Relaxed surfaces of CsBaCa2SbSn (P4/nmm)

Miller indices refer to the conventional cell with roughly a = 5.3 Å, c = 16.9 Å. A slab's termination, or an adsorbate's site, needn't be the most stable one. Unless it was free, the lattice is the bulk crystal's, which may come from another functional.

A (001) slab (2 Ba, 4 Ca, 2 Cs, 2 Sb and 2 Sn atoms), relaxed in r2SCAN+rVV10:
12
Lattice="5.3135 0 0 0 5.3135 0 0 0 31.2189" pbc="T T F"
Cs 1.328 1.328 8.216
Sb 3.985 3.985 9.751
Ca 3.985 1.328 11.44
Ca 1.328 3.985 11.44
Sn 1.328 1.328 13.304
Ba 3.985 3.985 14.402
Ba 1.328 1.328 16.817
Sn 3.985 3.985 17.915
Ca 3.985 1.328 19.779
Ca 1.328 3.985 19.779
Sb 1.328 1.328 21.468
Cs 3.985 3.985 23.003

A (102) slab (6 Ba, 12 Ca, 6 Cs, 6 Sb and 6 Sn atoms), relaxed in r2SCAN+rVV10:
36
Lattice="5.3135 0 0 0 20.1879 0 0 0 28.9467" pbc="T T F"
Cs 1.328 12.712 8.257
Ba 1.328 2.772 8.632
Ca 1.328 8.423 8.818
Ca 1.328 19.065 8.785
Sb 3.985 10.022 9.434
Sn 3.985 0.541 9.715
Sb 1.328 16.25 10.076
Sn 1.328 5.633 10.369
Ca 3.985 17.64 10.906
Ca 3.985 7.237 11.027
Cs 3.985 13.443 11.575
Ba 3.985 3.437 11.972
Cs 1.328 10.035 12.692
Ba 1.328 20.129 12.695
Ca 1.328 16.244 13.207
Ca 1.328 5.939 13.485
Sn 3.985 17.898 14.19
Sb 3.985 7.355 14.285
Sb 1.328 13.441 14.661
Sn 1.328 2.898 14.757
Ca 3.985 14.858 15.462
Ca 3.985 4.552 15.739
Ba 3.985 0.667 16.252
Cs 3.985 10.761 16.254
Ba 1.328 17.36 16.975
Cs 1.328 7.354 17.372
Ca 1.328 13.559 17.919
Ca 1.328 3.157 18.041
Sn 3.985 15.163 18.578
Sb 3.985 4.547 18.871
Sn 1.328 0.067 19.231
Sb 1.328 10.774 19.513
Ca 3.985 12.373 20.128
Ca 3.985 1.732 20.162
Ba 3.985 18.024 20.315
Cs 3.985 8.084 20.69

A (112) slab (6 Ba, 12 Ca, 6 Cs, 6 Sb and 6 Sn atoms), relaxed in r2SCAN+rVV10 with the first 12 atoms held:
36
Lattice="7.5144 0 0 0 18.7372 0 0 0 25.4646" pbc="T T F"
Sb 3.757 9.443 11.632
Sn 0 0.479 11.809
Ba 3.757 1.481 12.248
Cs 0 10.891 12.266
Ca 1.879 7.155 12.681
Ca 5.636 7.155 12.681
Ca 1.879 16.758 12.784
Ca 5.636 16.758 12.784
Ba 0 3.695 13.217
Cs 3.757 13.022 13.199
Sn 3.757 4.697 13.655
Sb 0 14.47 13.833
Cs 3.757 12.601 8.25
Sb 0 11.121 8.387
Sn 3.757 2.117 8.716
Ba 0 3.097 8.889
Ca 1.717 8.852 9.298
Ca 5.797 8.852 9.298
Ca 1.991 18.405 9.367
Ca 5.523 18.405 9.367
Cs 0 14.512 9.791
Ba 3.757 5.192 9.989
Sn 0 6.279 10.244
Sb 3.757 16.045 10.35
Sb 0 7.869 15.115
Sn 3.757 17.634 15.221
Ba 0 18.721 15.476
Cs 3.757 9.402 15.674
Ca 1.766 5.508 16.098
Ca 5.749 5.508 16.098
Ca 2.04 15.061 16.167
Ca 5.474 15.061 16.167
Ba 3.757 2.079 16.576
Sn 0 3.059 16.748
Sb 3.757 12.792 17.078
Cs 0 11.312 17.214

A (110) slab (6 Ba, 12 Ca, 6 Cs, 6 Sb and 6 Sn atoms), relaxed in r2SCAN+rVV10:
36
Lattice="7.5144 0 0 0 17.1644 0 0 0 27.6516" pbc="T T F"
Ca 1.508 4.507 8.471
Ca 5.265 12.658 8.471
Sb 3.643 2.867 9.859
Sb 7.4 14.298 9.859
Cs 7.252 1.012 10.005
Cs 3.495 16.153 10.005
Sn 0.181 6.447 10.33
Ba 4.029 7.255 10.263
Ba 0.271 9.909 10.263
Sn 3.938 10.717 10.33
Ca 5.736 4.304 11.808
Ca 1.978 12.861 11.808
Ca 1.958 4.367 12.01
Ca 5.715 12.797 12.01
Cs 3.77 1.207 13.826
Sb 0.008 2.641 13.826
Sn 3.944 6.18 13.826
Ba 0.028 7.368 13.826
Ba 3.785 9.797 13.826
Sn 0.187 10.984 13.826
Sb 3.765 14.524 13.826
Cs 0.013 15.957 13.826
Ca 1.958 4.367 15.642
Ca 5.715 12.797 15.642
Ca 5.736 4.304 15.844
Ca 1.978 12.861 15.844
Sn 0.181 6.447 17.321
Sn 3.938 10.717 17.321
Ba 4.029 7.255 17.389
Ba 0.271 9.909 17.389
Cs 7.252 1.012 17.646
Cs 3.495 16.153 17.646
Sb 3.643 2.867 17.793
Sb 7.4 14.298 17.793
Ca 1.508 4.507 19.181
Ca 5.265 12.658 19.181

A (103) slab (6 Ba, 12 Ca, 6 Cs, 6 Sb and 6 Sn atoms), relaxed in r2SCAN+rVV10 with the first 16 atoms held:
36
Lattice="5.3135 0 0 0 23.4247 0 0 0 27.8863" pbc="T T F"
Ba 3.985 4.462 11.845
Ca 3.985 8.435 11.909
Ba 1.328 0.883 12.147
Ca 1.328 20.335 12.083
Sb 1.328 17.3 12.89
Sn 3.985 21.699 13.35
Cs 3.985 14.333 13.761
Ca 1.328 6.627 13.856
Ca 3.985 18.527 14.03
Cs 1.328 10.821 14.125
Sn 1.328 3.455 14.536
Sb 3.985 7.855 14.996
Ba 3.985 0.846 15.739
Ca 3.985 4.819 15.803
Ca 1.328 16.719 15.977
Ba 1.328 20.692 16.041
Ca 1.328 0.568 8.096
Ba 1.328 4.455 8.557
Sb 1.328 21.113 9.089
Sn 3.985 2.069 9.24
Cs 3.985 18.284 9.661
Ca 1.328 10.008 9.933
Ca 3.985 22.298 10.09
Cs 1.328 14.191 10.385
Sn 1.328 6.989 10.78
Sb 3.985 11.463 10.91
Sb 1.328 13.691 16.976
Sn 3.985 18.165 17.106
Cs 3.985 10.963 17.502
Ca 1.328 2.857 17.797
Ca 3.985 15.146 17.953
Cs 1.328 6.87 18.225
Sn 1.328 23.085 18.646
Sb 3.985 4.042 18.798
Ba 3.985 20.7 19.329
Ca 3.985 1.161 19.791

A (114) slab (8 Ba, 16 Ca, 8 Cs, 8 Sb and 8 Sn atoms), relaxed in r2SCAN+rVV10:
48
Lattice="7.5144 0 0 0 22.8141 0 0 0 28.9819" pbc="T T F"
Cs 0 19.754 8.143
Ca 2.012 1.014 8.925
Ca 5.503 1.014 8.925
Sn 3.757 3.543 9.14
Sb 3.757 21.225 9.078
Ba 0 4.414 9.56
Cs 3.757 17.544 10.781
Sn 0 1.068 11.441
Ba 3.757 5.972 11.448
Sb 0 12.067 11.458
Ca 1.885 21.227 11.607
Ca 5.629 21.227 11.607
Ca 1.684 9.613 11.667
Ca 5.831 9.613 11.667
Sb 0 18.736 11.882
Sn 0 6.882 11.983
Cs 3.757 13.232 12.295
Ba 3.757 1.819 12.362
Cs 0 15.046 13.651
Ba 0 3.673 13.938
Sb 3.757 9.563 13.982
Sn 3.757 21.343 14.23
Ca 1.862 18.685 14.403
Ca 5.652 18.685 14.403
Ca 1.862 7.142 14.579
Ca 5.652 7.142 14.579
Sn 3.757 4.484 14.752
Sb 3.757 16.265 15
Ba 0 22.154 15.044
Cs 0 10.782 15.33
Ba 3.757 1.194 16.62
Cs 3.757 12.596 16.687
Sn 0 18.946 16.999
Sb 0 7.091 17.099
Ca 1.684 16.215 17.315
Ca 5.831 16.215 17.315
Ca 1.885 4.601 17.375
Ca 5.629 4.601 17.375
Sn 0 1.946 17.54
Sb 0 13.761 17.524
Ba 3.757 19.855 17.534
Cs 3.757 8.283 18.201
Ba 0 21.414 19.422
Sn 3.757 22.284 19.842
Sb 3.757 4.603 19.904
Ca 2.012 2 20.057
Ca 5.503 2 20.057
Cs 0 6.074 20.839

A (101) slab (6 Ba, 12 Ca, 6 Cs, 6 Sb and 6 Sn atoms), relaxed in r2SCAN+rVV10 with the first 16 atoms held:
36
Lattice="5.3135 0 0 0 17.968 0 0 0 31.5319" pbc="T T F"
Sn 1.328 8.433 12.64
Ca 3.985 10.211 13.19
Ca 1.328 1.472 13.266
Sn 3.985 3.25 13.816
Cs 1.328 13.322 14.153
Ba 3.985 6.603 14.854
Sb 1.328 17.054 15.308
Ca 1.328 9.426 15.728
Ca 3.985 0.686 15.804
Sb 3.985 11.026 16.223
Ba 1.328 3.508 16.678
Cs 3.985 14.758 17.379
Sn 1.328 6.862 17.716
Ca 3.985 8.64 18.266
Ca 1.328 17.868 18.342
Sn 3.985 1.678 18.892
Ca 1.328 3.303 8.308
Cs 1.328 15.018 9.048
Sn 3.985 4.764 9.15
Ba 3.985 7.913 10.053
Sb 1.328 0.621 10.235
Ca 3.985 2.079 10.67
Ca 1.328 11.097 10.786
Sb 3.985 12.578 10.962
Ba 1.328 4.943 11.713
Cs 3.985 16.333 12.31
Cs 1.328 11.746 19.222
Ba 3.985 5.169 19.819
Sb 1.328 15.501 20.57
Ca 3.985 16.983 20.746
Ca 1.328 8.033 20.862
Sb 3.985 9.491 21.296
Ba 1.328 2.199 21.479
Sn 1.328 5.347 22.382
Cs 3.985 13.061 22.484
Ca 3.985 6.808 23.224
